Relaxed point defects in Sc2GaAlO6 (R3m)

Each is one defect in a periodic cell, named by the atoms that it adds and removes. Nearby atoms may have rearranged, and its site needn't be the most stable one. Unless it was free, the lattice is the bulk crystal's, which may come from another functional.

One Ga vacancy (Al9Ga8O54Sc18, charge -3), loosely relaxed in r2SCAN:
89
Lattice="-9.7188 0 0 -4.8594 8.4168 0 -1.6198 -0.9352 -11.7656" pbc="T T T"
Sc -11.335 -0.934 -11.759
Sc -9.718 1.867 -11.745
Sc -6.484 1.866 -11.73
Sc -3.229 1.866 -11.726
Sc -14.576 4.685 -11.729
Sc -12.961 7.482 -11.748
Sc -11.326 4.683 -11.48
Sc -8.107 4.683 -11.484
Sc -9.717 7.47 -11.479
O -9.716 5.611 -10.892
O -9.72 -0.002 -10.756
O -6.574 0.045 -10.787
O -3.14 0.041 -10.788
O -11.327 2.703 -10.786
O -8.104 2.704 -10.787
O -4.86 2.805 -10.758
O -13.042 5.672 -10.787
O -6.394 5.673 -10.788
O -11.458 4.608 -9.074
O -7.982 4.61 -9.069
O -9.719 7.623 -9.074
Ga -9.722 -0.003 -8.761
O -9.717 1.867 -8.803
O -6.485 1.869 -8.823
O -3.236 1.87 -8.83
O -4.86 4.679 -8.827
O -12.961 7.484 -8.8
O -6.48 7.481 -8.796
Ga -6.456 -0.017 -8.742
Ga -3.263 -0.016 -8.743
Ga -11.333 2.835 -8.741
Ga -8.103 2.837 -8.742
Ga -4.861 2.804 -8.749
Ga -12.932 5.6 -8.741
Ga -6.505 5.6 -8.743
O -9.723 -0.004 -6.768
O -6.456 -0.002 -6.773
O -3.258 0.001 -6.772
O -11.348 2.818 -6.776
O -8.089 2.823 -6.773
O -4.859 2.803 -6.779
O -12.951 5.595 -6.775
O -6.486 5.594 -6.771
O -9.716 5.611 -6.601
Sc -8.101 0.933 -5.704
Sc -4.854 0.927 -5.692
Sc -1.625 0.929 -5.684
Sc -6.483 3.747 -5.693
Sc -3.238 3.741 -5.708
Sc -9.718 3.792 -5.734
Sc -11.293 6.519 -5.735
Sc -8.139 6.523 -5.73
Sc -4.867 6.543 -5.682
O -9.722 1.869 -4.77
O -6.476 1.872 -4.762
O -12.96 7.479 -4.771
O -3.242 1.877 -4.748
O -11.373 4.655 -4.729
O -8.07 4.666 -4.714
O -4.854 4.669 -4.748
O -9.713 7.51 -4.714
O -6.483 7.48 -4.74
O -8.097 0.937 -3.015
O -4.858 0.949 -2.962
O -1.626 0.94 -2.984
O -9.723 3.745 -2.969
O -6.467 3.736 -2.962
O -11.337 6.541 -2.969
O -4.859 6.539 -2.986
Al -9.72 1.877 -2.914
Al -6.477 1.872 -2.9
Al -3.243 1.866 -2.859
O -3.251 3.735 -2.94
Al -11.338 4.676 -2.863
Al -4.864 4.675 -2.86
O -8.102 6.545 -2.925
Al -12.954 7.477 -2.915
Al -8.097 4.679 -2.835
Al -9.715 7.481 -2.834
Al -6.488 7.476 -2.847
O -9.705 1.862 -1.096
O -6.498 1.86 -1.084
O -12.959 7.496 -1.097
O -3.233 1.86 -1.027
O -8.094 4.639 -1.016
O -11.335 4.677 -1.03
O -4.865 4.687 -1.028
O -9.748 7.503 -1.016
O -6.445 7.499 -1.027

One Ga vacancy (Al9Ga8O54Sc18, charge -1), loosely relaxed in r2SCAN:
89
Lattice="-9.7188 0 0 -4.8594 8.4168 0 -1.6198 -0.9352 -11.7656" pbc="T T T"
Sc -6.464 1.85 -11.681
Sc -3.251 1.848 -11.676
Sc -12.95 7.46 -11.707
Sc -6.482 7.452 -11.67
Sc -11.329 4.645 -11.472
Sc -8.111 4.656 -11.484
O -9.722 5.658 -10.934
O -9.709 0.001 -10.767
O -11.314 2.669 -10.779
O -8.121 2.679 -10.791
O -4.857 2.816 -10.759
O -13.04 5.636 -10.804
O -6.391 5.615 -10.797
O -6.381 -0.074 -10.7
O -3.346 -0.071 -10.696
O -11.453 4.584 -9.074
O -7.999 4.593 -9.066
O -6.474 1.83 -8.857
O -3.249 1.828 -8.853
O -6.48 7.453 -8.872
Ga -6.463 -0.066 -8.751
Ga -9.721 -0.014 -8.777
O -9.716 1.851 -8.789
Ga -8.103 2.818 -8.756
O -4.858 4.664 -8.796
Ga -12.936 5.565 -8.763
Ga -6.503 5.559 -8.764
O -12.962 7.454 -8.845
Ga -3.261 -0.064 -8.745
Ga -11.335 2.811 -8.747
Ga -4.86 2.797 -8.739
O -9.722 7.176 -8.501
O -9.72 6.437 -7.24
O -9.727 -0.018 -6.803
O -6.497 0.078 -6.802
O -3.211 0.075 -6.799
O -11.308 2.831 -6.769
O -8.124 2.843 -6.773
O -4.861 2.81 -6.765
O -12.946 5.629 -6.786
O -6.487 5.626 -6.792
Sc -8.092 0.942 -5.774
Sc -11.367 6.634 -5.779
Sc -8.07 6.627 -5.794
Sc -1.627 0.933 -5.741
Sc -12.939 3.777 -5.705
Sc -6.498 3.776 -5.696
Sc -4.859 6.553 -5.702
Sc -4.859 0.976 -5.638
Sc -9.712 3.609 -5.576
O -9.715 1.81 -4.752
O -6.516 1.887 -4.774
O -3.207 1.899 -4.778
O -4.863 4.685 -4.777
O -11.258 4.753 -4.847
O -8.171 4.766 -4.828
O -12.944 7.52 -4.789
O -9.713 7.459 -4.775
O -6.498 7.489 -4.777
O -4.852 0.954 -3.068
O -3.209 3.779 -3.052
O -8.101 0.949 -2.961
O -1.631 0.927 -2.988
O -9.717 3.715 -3.049
O -6.511 3.766 -3.038
O -11.356 6.546 -2.991
O -4.846 6.553 -3.024
Al -9.731 1.837 -2.862
Al -6.485 1.88 -2.902
Al -3.227 1.892 -2.908
Al -11.315 4.697 -2.892
Al -8.113 4.708 -2.861
Al -4.866 4.687 -2.889
O -8.097 6.564 -2.935
Al -12.954 7.498 -2.896
Al -9.731 7.476 -2.901
Al -6.47 7.474 -2.878
O -6.425 1.843 -1.076
O -3.249 1.895 -1.083
O -11.317 4.631 -1.054
O -4.858 4.631 -1.064
O -12.966 7.501 -1.071
O -9.786 7.523 -1.082
O -6.399 7.484 -1.056
O -9.765 1.829 -1.045
O -8.119 4.629 -1.036
Sc -8.098 8.336 -0.077
Sc -8.097 2.784 -0.025
Sc -12.952 5.599 -0.028

One Ga vacancy (Al9Ga8O54Sc18, charge +1, atomic moments summing to 1.7 μB), loosely relaxed in r2SCAN:
89
Lattice="-9.7188 0 0 -4.8594 8.4168 0 -1.6198 -0.9352 -11.7656" pbc="T T T"
Sc -9.719 1.854 -11.699
Sc -6.473 1.851 -11.653
Sc -3.257 1.851 -11.652
Sc -11.343 4.647 -11.733
Sc -8.119 4.645 -11.678
Sc -4.866 4.638 -11.721
Sc -12.954 7.443 -11.663
Sc -6.49 7.437 -11.615
O -9.766 5.597 -10.878
O -9.711 -0.009 -10.762
O -11.339 2.804 -10.756
O -8.108 2.791 -10.755
O -6.486 5.547 -10.759
O -12.951 5.558 -10.767
O -6.382 -0.082 -10.672
O -3.352 -0.07 -10.674
O -4.862 2.794 -10.741
O -6.499 1.849 -8.859
O -9.715 1.852 -8.862
O -3.226 1.861 -8.862
O -12.984 7.443 -8.886
O -6.459 7.44 -8.913
Ga -9.72 -0.011 -8.751
Ga -11.311 2.826 -8.752
O -11.328 4.674 -8.773
O -8.117 4.673 -8.789
O -4.862 4.659 -8.832
Ga -12.947 5.568 -8.764
Ga -6.529 -0.035 -8.741
Ga -3.188 -0.02 -8.74
Ga -8.123 2.848 -8.735
Ga -4.866 2.79 -8.722
Ga -6.516 5.553 -8.747
O -9.699 7.195 -8.518
O -9.651 6.434 -7.374
O -9.722 -0.021 -6.811
O -6.488 0.013 -6.818
O -3.2 0.041 -6.815
O -11.295 2.807 -6.773
O -8.132 2.795 -6.756
O -4.86 2.789 -6.767
O -12.944 5.618 -6.79
O -6.458 5.625 -6.781
Sc -8.09 0.924 -5.762
Sc -1.616 0.926 -5.737
Sc -6.487 3.739 -5.683
Sc -3.227 3.742 -5.696
Sc -4.852 6.533 -5.712
Sc -11.423 6.606 -5.693
Sc -8.004 6.608 -5.745
Sc -4.858 0.955 -5.642
Sc -9.71 3.569 -5.55
O -6.511 1.848 -4.763
O -3.208 1.861 -4.772
O -11.269 4.722 -4.845
O -8.163 4.739 -4.843
O -4.856 4.675 -4.775
O -9.708 7.422 -4.829
O -12.96 7.502 -4.761
O -6.475 7.485 -4.766
O -9.708 1.771 -4.726
O -4.855 0.917 -3.051
O -9.72 3.695 -3.052
O -3.217 3.743 -3.051
O -6.504 3.738 -3.047
O -11.35 6.532 -3.004
O -8.096 6.544 -2.968
O -4.853 6.538 -2.982
O -8.098 0.92 -2.909
O -1.628 0.912 -2.947
Al -6.487 1.853 -2.872
Al -3.229 1.865 -2.891
Al -11.333 4.667 -2.911
Al -8.108 4.676 -2.916
Al -4.858 4.665 -2.894
Al -12.963 7.476 -2.85
Al -9.726 7.461 -2.925
Al -6.47 7.467 -2.872
Al -9.725 1.817 -2.822
O -11.342 4.625 -1.07
O -8.11 4.623 -1.079
O -4.864 4.622 -1.059
O -9.766 7.493 -1.082
O -9.759 1.842 -0.986
O -6.43 1.849 -1.022
O -3.261 1.871 -1.05
O -12.963 7.457 -1.005
O -6.45 7.46 -1.03
Sc -8.111 8.372 -0.041

One Ga vacancy (Al9Ga8O54Sc18, charge +3, atomic moments summing to 1.7 μB), loosely relaxed in r2SCAN:
89
Lattice="-9.7188 0 0 -4.8594 8.4168 0 -1.6198 -0.9352 -11.7656" pbc="T T T"
Sc -9.729 1.833 -11.733
Sc -4.865 4.651 -11.714
Sc -12.967 7.451 -11.687
Sc -6.477 1.844 -11.571
Sc -3.244 1.844 -11.624
Sc -11.453 4.579 -11.598
Sc -6.493 7.446 -11.576
O -9.696 0.001 -10.767
O -11.327 2.707 -10.793
O -13.036 5.617 -10.794
O -6.35 -0.118 -10.665
O -3.401 -0.088 -10.661
O -8.112 2.832 -10.74
O -4.851 2.809 -10.734
O -6.548 5.494 -10.704
O -9.055 5.259 -9.924
O -11.317 4.677 -9.164
O -6.461 7.484 -8.967
O -9.749 1.86 -8.865
O -6.493 1.859 -8.926
O -3.213 1.875 -8.875
O -12.979 7.454 -8.882
Ga -9.71 0.003 -8.758
Ga -8.143 2.767 -8.767
O -4.831 4.68 -8.824
O -8.379 4.796 -8.846
Ga -12.877 5.578 -8.757
Ga -6.432 5.63 -8.766
Ga -6.536 -0.023 -8.72
Ga -3.195 0.005 -8.72
Ga -4.847 2.804 -8.72
Ga -11.317 2.882 -8.741
O -9.725 7.19 -8.448
O -9.717 6.446 -7.317
O -6.549 5.613 -6.872
O -9.719 0.004 -6.825
O -3.207 0.043 -6.815
O -6.518 0.061 -6.808
O -4.868 2.802 -6.787
O -11.305 2.871 -6.792
O -8.127 2.874 -6.845
O -12.911 5.618 -6.807
Sc -1.619 0.953 -5.771
Sc -4.857 6.553 -5.78
Sc -8.104 0.949 -5.717
Sc -4.865 0.974 -5.663
Sc -6.488 3.752 -5.717
Sc -3.229 3.764 -5.695
Sc -11.434 6.628 -5.666
Sc -8.026 6.63 -5.655
Sc -9.726 3.609 -5.557
O -6.507 1.891 -4.759
O -3.214 1.875 -4.78
O -11.268 4.746 -4.817
O -8.157 4.728 -4.838
O -4.881 4.711 -4.801
O -13.003 7.503 -4.759
O -9.731 7.453 -4.811
O -6.442 7.502 -4.786
O -9.731 1.813 -4.732
O -4.855 0.911 -2.995
O -9.717 3.715 -2.999
O -6.518 3.77 -2.979
O -3.217 3.768 -3.036
O -11.357 6.567 -2.953
O -8.092 6.561 -3.017
O -8.1 0.939 -2.925
O -1.645 0.91 -2.92
Al -6.486 1.875 -2.863
Al -3.236 1.885 -2.919
Al -11.326 4.693 -2.884
Al -8.123 4.698 -2.896
Al -4.862 4.676 -2.927
O -4.88 6.54 -2.93
Al -9.723 7.462 -2.883
Al -6.474 7.478 -2.881
Al -9.736 1.827 -2.82
Al -12.989 7.493 -2.839
O -3.268 1.913 -1.05
O -4.833 4.596 -1.059
O -9.768 1.8 -0.982
O -6.42 1.861 -1.008
O -11.323 4.65 -1.014
O -8.143 4.742 -1.001
O -9.663 7.406 -0.98
O -6.521 7.429 -0.979
O -13.017 7.477 -0.992
Sc -3.246 0.118 -0.162
Sc -6.391 5.494 -0.132

One Ga vacancy (Al9Ga8O54Sc18, charge -2, atomic moments summing to 0.9 μB), loosely relaxed in r2SCAN:
89
Lattice="-9.7188 0 0 -4.8594 8.4168 0 -1.6198 -0.9352 -11.7656" pbc="T T T"
Sc -11.329 -0.932 -11.761
Sc -8.108 -0.931 -11.752
Sc -9.717 1.859 -11.744
Sc -6.486 1.865 -11.735
Sc -3.23 1.864 -11.726
Sc -4.858 4.687 -11.73
Sc -4.861 -0.863 -11.495
Sc -11.401 4.641 -11.495
Sc -8.037 4.64 -11.495
O -9.718 5.611 -10.855
O -9.72 -0.002 -10.759
O -6.576 0.049 -10.786
O -3.141 0.042 -10.788
O -11.33 2.701 -10.789
O -8.1 2.699 -10.788
O -4.863 2.805 -10.767
O -13.046 5.672 -10.788
O -6.391 5.673 -10.787
O -11.431 4.624 -9.111
O -8.01 4.624 -9.104
O -9.72 7.588 -9.109
Ga -9.72 -0.002 -8.76
O -9.719 1.868 -8.818
O -6.485 1.87 -8.831
O -3.236 1.868 -8.846
O -4.861 4.678 -8.841
O -12.959 7.482 -8.809
O -6.48 7.482 -8.808
Ga -6.459 -0.019 -8.741
Ga -3.261 -0.021 -8.744
Ga -11.331 2.837 -8.74
Ga -8.107 2.836 -8.74
Ga -4.86 2.804 -8.745
Ga -12.931 5.601 -8.743
Ga -6.508 5.603 -8.744
O -9.721 -0.001 -6.773
O -6.448 -0.002 -6.783
O -3.268 -0.003 -6.787
O -11.352 2.828 -6.789
O -8.087 2.83 -6.783
O -4.856 2.805 -6.78
O -12.945 5.583 -6.789
O -6.494 5.587 -6.787
O -9.713 5.61 -6.613
Sc -8.103 0.932 -5.685
Sc -4.854 0.927 -5.69
Sc -1.625 0.927 -5.694
Sc -6.482 3.748 -5.694
Sc -3.237 3.739 -5.694
Sc -9.718 3.794 -5.734
Sc -11.29 6.518 -5.747
Sc -8.141 6.522 -5.727
Sc -4.868 6.544 -5.692
O -9.731 1.873 -4.769
O -6.471 1.875 -4.761
O -12.959 7.467 -4.773
O -3.237 1.87 -4.744
O -11.368 4.661 -4.724
O -8.071 4.666 -4.709
O -4.858 4.675 -4.745
O -9.716 7.506 -4.71
O -6.481 7.48 -4.741
O -8.099 0.935 -3.025
O -1.622 0.93 -2.959
O -4.865 6.547 -2.962
O -4.86 0.94 -2.941
Al -9.72 1.876 -2.912
Al -6.479 1.871 -2.9
Al -3.241 1.86 -2.862
O -9.713 3.748 -2.943
O -6.475 3.738 -2.938
O -3.25 3.735 -2.927
Al -11.332 4.68 -2.863
Al -4.869 4.679 -2.863
O -11.331 6.548 -2.939
O -8.1 6.547 -2.916
Al -12.954 7.477 -2.916
Al -8.095 4.688 -2.826
Al -9.708 7.478 -2.827
Al -6.494 7.473 -2.839
O -9.7 1.859 -1.088
O -6.504 1.856 -1.08
O -12.961 7.503 -1.091
O -3.233 1.854 -1.019
O -11.331 4.679 -1.019
O -8.094 4.695 -0.979
O -4.868 4.689 -1.02
O -9.701 7.475 -0.98
O -6.489 7.474 -0.99

One Ga vacancy (Al9Ga8O54Sc18, atomic moments summing to 0.9 μB), loosely relaxed in r2SCAN:
89
Lattice="-9.7188 0 0 -4.8594 8.4168 0 -1.6198 -0.9352 -11.7656" pbc="T T T"
Sc -12.953 7.459 -11.68
Sc -3.249 1.849 -11.643
Sc -6.466 1.852 -11.647
Sc -6.478 7.455 -11.636
Sc -11.367 4.621 -11.458
Sc -8.072 4.63 -11.485
O -9.719 5.675 -10.852
O -9.705 0.009 -10.752
O -11.314 2.673 -10.763
O -8.122 2.689 -10.776
O -13.045 5.626 -10.783
O -6.393 5.6 -10.781
O -6.369 -0.077 -10.673
O -3.359 -0.073 -10.67
O -4.857 2.821 -10.737
O -11.422 4.607 -9.075
O -8.034 4.616 -9.052
O -6.479 1.842 -8.851
O -6.469 7.449 -8.883
Ga -9.72 -0.006 -8.756
O -3.244 1.843 -8.846
O -9.716 1.854 -8.778
O -4.857 4.665 -8.775
Ga -6.503 5.559 -8.754
O -12.972 7.452 -8.844
Ga -6.493 -0.051 -8.729
Ga -3.228 -0.05 -8.728
Ga -11.322 2.819 -8.727
Ga -8.115 2.826 -8.738
Ga -4.86 2.802 -8.708
Ga -12.936 5.569 -8.747
O -9.722 7.159 -8.503
O -9.723 6.432 -7.282
O -9.727 -0.022 -6.79
O -6.489 0.067 -6.789
O -3.222 0.061 -6.794
O -11.31 2.845 -6.758
O -8.121 2.848 -6.759
O -12.931 5.622 -6.775
O -6.499 5.621 -6.785
O -4.862 2.803 -6.743
Sc -8.094 0.942 -5.752
Sc -8.061 6.619 -5.762
Sc -1.627 0.933 -5.736
Sc -6.495 3.768 -5.669
Sc -3.225 3.771 -5.676
Sc -4.863 6.548 -5.702
Sc -11.375 6.624 -5.739
Sc -4.859 0.973 -5.616
Sc -9.713 3.614 -5.552
O -6.514 1.881 -4.752
O -3.203 1.89 -4.758
O -11.263 4.749 -4.819
O -4.866 4.689 -4.758
O -8.166 4.762 -4.807
O -12.949 7.51 -4.773
O -9.713 7.45 -4.768
O -6.496 7.488 -4.765
O -9.722 1.81 -4.737
O -4.849 0.938 -3.028
O -1.633 0.919 -2.953
O -9.708 3.714 -3.016
O -6.516 3.759 -3.002
O -3.211 3.775 -3.018
O -11.352 6.548 -2.96
O -4.851 6.554 -2.983
O -8.102 0.947 -2.941
Al -6.484 1.87 -2.877
Al -3.227 1.889 -2.89
Al -11.313 4.693 -2.871
Al -4.87 4.686 -2.871
O -8.095 6.565 -2.923
Al -12.957 7.498 -2.873
Al -9.727 7.47 -2.878
Al -6.471 7.471 -2.86
Al -9.732 1.833 -2.842
Al -8.11 4.711 -2.845
O -3.251 1.899 -1.056
O -9.768 1.824 -1.02
O -6.423 1.838 -1.045
O -11.304 4.635 -1.026
O -4.871 4.632 -1.037
O -8.118 4.68 -0.998
O -12.969 7.504 -1.043
O -9.754 7.493 -1.038
O -6.434 7.462 -1.016
Sc -8.099 8.409 -0.091
Sc -8.098 2.78 -0.009
Sc -3.234 5.596 -0.016

One Ga vacancy (Al9Ga8O54Sc18, charge +2, atomic moments summing to 0.8 μB), loosely relaxed in r2SCAN:
89
Lattice="-9.7188 0 0 -4.8594 8.4168 0 -1.6198 -0.9352 -11.7656" pbc="T T T"
Sc -9.718 1.854 -11.684
Sc -6.461 1.851 -11.66
Sc -3.259 1.854 -11.658
Sc -4.856 4.629 -11.709
Sc -12.949 7.446 -11.666
Sc -6.485 7.44 -11.62
O -9.721 5.569 -10.892
O -9.706 -0.014 -10.763
O -6.374 -0.089 -10.664
O -3.354 -0.081 -10.659
O -11.34 2.839 -10.729
O -8.105 2.837 -10.735
O -4.857 2.791 -10.73
O -12.911 5.548 -10.741
O -6.526 5.528 -10.736
O -9.722 1.839 -8.875
O -6.493 1.844 -8.862
O -3.232 1.845 -8.854
O -6.453 7.447 -8.916
O -12.986 7.453 -8.884
Ga -9.72 -0.016 -8.755
Ga -8.121 2.787 -8.757
O -4.856 4.655 -8.834
Ga -12.963 5.593 -8.764
Ga -6.474 5.583 -8.763
Ga -6.532 -0.035 -8.743
Ga -3.185 -0.032 -8.737
Ga -11.322 2.785 -8.749
Ga -4.862 2.782 -8.717
O -11.312 4.673 -8.711
O -8.131 4.673 -8.709
O -9.719 7.137 -8.478
O -9.718 6.419 -7.321
O -9.727 -0.018 -6.819
O -6.49 0.016 -6.823
O -3.214 0.015 -6.82
O -11.295 2.828 -6.788
O -8.139 2.838 -6.795
O -4.865 2.794 -6.77
O -12.927 5.619 -6.803
O -6.502 5.614 -6.809
Sc -8.1 0.932 -5.776
Sc -1.614 0.931 -5.742
Sc -6.483 3.737 -5.676
Sc -3.232 3.743 -5.683
Sc -4.854 6.544 -5.723
Sc -11.433 6.613 -5.66
Sc -8.005 6.607 -5.693
Sc -4.864 0.957 -5.65
Sc -9.717 3.584 -5.535
O -6.525 1.849 -4.772
O -3.209 1.857 -4.785
O -11.275 4.725 -4.848
O -8.159 4.731 -4.842
O -4.861 4.69 -4.794
O -9.711 7.428 -4.829
O -12.981 7.519 -4.768
O -6.463 7.491 -4.773
O -9.704 1.775 -4.737
O -4.86 0.922 -3.052
O -9.726 3.696 -3.065
O -6.495 3.738 -3.055
O -3.219 3.742 -3.071
O -1.624 0.921 -2.959
O -11.358 6.541 -3.017
O -8.09 6.545 -2.981
O -4.849 6.537 -2.99
O -8.1 0.921 -2.896
Al -6.489 1.857 -2.867
Al -3.229 1.865 -2.889
Al -11.339 4.671 -2.911
Al -8.106 4.668 -2.925
Al -4.852 4.666 -2.904
Al -9.728 7.466 -2.921
Al -6.459 7.479 -2.878
Al -9.725 1.822 -2.818
Al -12.968 7.479 -2.841
O -11.349 4.626 -1.072
O -8.113 4.599 -1.095
O -4.837 4.616 -1.07
O -9.763 7.49 -1.082
O -9.757 1.853 -0.977
O -6.429 1.86 -1.012
O -3.254 1.882 -1.049
O -12.961 7.44 -0.99
O -6.426 7.48 -1.047
Sc -9.696 5.59 -0.006
Sc -6.506 5.586 -0.01
Sc -8.1 8.345 -0.028
